Relaxed crystal structures

AgAlS2 (I-42d), no spin, relaxed in r2SCAN+rVV10:
{"group": "I-42d", "cell": {"a": 5.71, "c": 10.29}, "sites": [["Ag", "4a", 0, 0, 0], ["Al", "4b", 0, 0, 0.5], ["S", "8d", 0.2939, 0.25, 0.125]]}
